Relaxed crystal structures

PaPd6Pb (P4/mmm), relaxed in r2SCAN:
{"group": "P4/mmm", "cell": {"a": 4.118, "c": 8.146}, "sites": [["Pa", "1a", 0, 0, 0], ["Pd", "1c", 0.5, 0.5, 0], ["Pd", "1d", 0.5, 0.5, 0.5], ["Pd", "4i", 0, 0.5, 0.2403], ["Pb", "1b", 0, 0, 0.5]]}

PaPdGa5 (P4/mmm), relaxed in r2SCAN:
{"group": "P4/mmm", "cell": {"a": 4.355, "c": 6.811}, "sites": [["Pa", "1a", 0, 0, 0], ["Pd", "1b", 0, 0, 0.5], ["Ga", "1c", 0.5, 0.5, 0], ["Ga", "4i", 0, 0.5, 0.2978]]}

PaPdIn5 (P4/mmm), relaxed in r2SCAN:
{"group": "P4/mmm", "cell": {"a": 4.697, "c": 7.457}, "sites": [["Pa", "1a", 0, 0, 0], ["Pd", "1b", 0, 0, 0.5], ["In", "1c", 0.5, 0.5, 0], ["In", "4i", 0, 0.5, 0.2984]]}

PaPd6Bi (P4/mmm), relaxed in r2SCAN:
{"group": "P4/mmm", "cell": {"a": 4.138, "c": 8.175}, "sites": [["Pa", "1a", 0, 0, 0], ["Pd", "1c", 0.5, 0.5, 0], ["Pd", "1d", 0.5, 0.5, 0.5], ["Pd", "4i", 0, 0.5, 0.2361], ["Bi", "1b", 0, 0, 0.5]]}

PaPd6Bi (P4/mmm), relaxed in LDA:
{"group": "P4/mmm", "cell": {"a": 4.063, "c": 8.057}, "sites": [["Pa", "1a", 0, 0, 0], ["Pd", "1c", 0.5, 0.5, 0], ["Pd", "1d", 0.5, 0.5, 0.5], ["Pd", "4i", 0, 0.5, 0.2375], ["Bi", "1b", 0, 0, 0.5]]}

PaPd5Hg2 (P4/mmm), relaxed in r2SCAN:
{"group": "P4/mmm", "cell": {"a": 4.182, "c": 8.05}, "sites": [["Pa", "1a", 0, 0, 0], ["Pd", "1c", 0.5, 0.5, 0], ["Hg", "1d", 0.5, 0.5, 0.5], ["Pd", "4i", 0, 0.5, 0.2398], ["Hg", "1b", 0, 0, 0.5]]}

PaPdGa4Ge (P4/mmm), relaxed in r2SCAN:
{"group": "P4/mmm", "cell": {"a": 4.286, "c": 7.02}, "sites": [["Pa", "1a", 0, 0, 0], ["Pd", "1b", 0, 0, 0.5], ["Ge", "1c", 0.5, 0.5, 0], ["Ga", "4i", 0, 0.5, 0.3019]]}

PaPdGa4Sn (P4/mmm), relaxed in r2SCAN:
{"group": "P4/mmm", "cell": {"a": 4.455, "c": 6.87}, "sites": [["Pa", "1a", 0, 0, 0], ["Pd", "1b", 0, 0, 0.5], ["Sn", "1c", 0.5, 0.5, 0], ["Ga", "4i", 0, 0.5, 0.3041]]}

PaPdGa4Sb (P4/mmm), relaxed in r2SCAN:
{"group": "P4/mmm", "cell": {"a": 4.396, "c": 7.087}, "sites": [["Pa", "1a", 0, 0, 0], ["Pd", "1b", 0, 0, 0.5], ["Sb", "1c", 0.5, 0.5, 0], ["Ga", "4i", 0, 0.5, 0.3087]]}

PaPdGa4Sn (Pmm2), relaxed in r2SCAN:
{"group": "Pmm2", "cell": {"a": 4.326, "b": 4.425, "c": 7.14}, "sites": [["Pa", "1a", 0, 0, 0], ["Pd", "1a", 0, 0, 0.5211], ["Ga", "1d", 0.5, 0.5, 0.9738], ["Sn", "1b", 0, 0.5, 0.306], ["Ga", "1c", 0.5, 0, 0.3026], ["Ga", "1b", 0, 0.5, 0.7148], ["Ga", "1c", 0.5, 0, 0.7091]]}

PaPdGa4Sn (I4/mmm), relaxed in r2SCAN:
{"group": "I4/mmm", "cell": {"a": 4.329, "c": 29.209}, "sites": [["Sn", "4c", 0, 0.5, 0], ["Pa", "4e", 0, 0, 0.0812], ["Ga", "4e", 0, 0, 0.4088], ["Ga", "8g", 0, 0.5, 0.1546], ["Pd", "4e", 0, 0, 0.1987], ["Ga", "4d", 0, 0.5, 0.25]]}
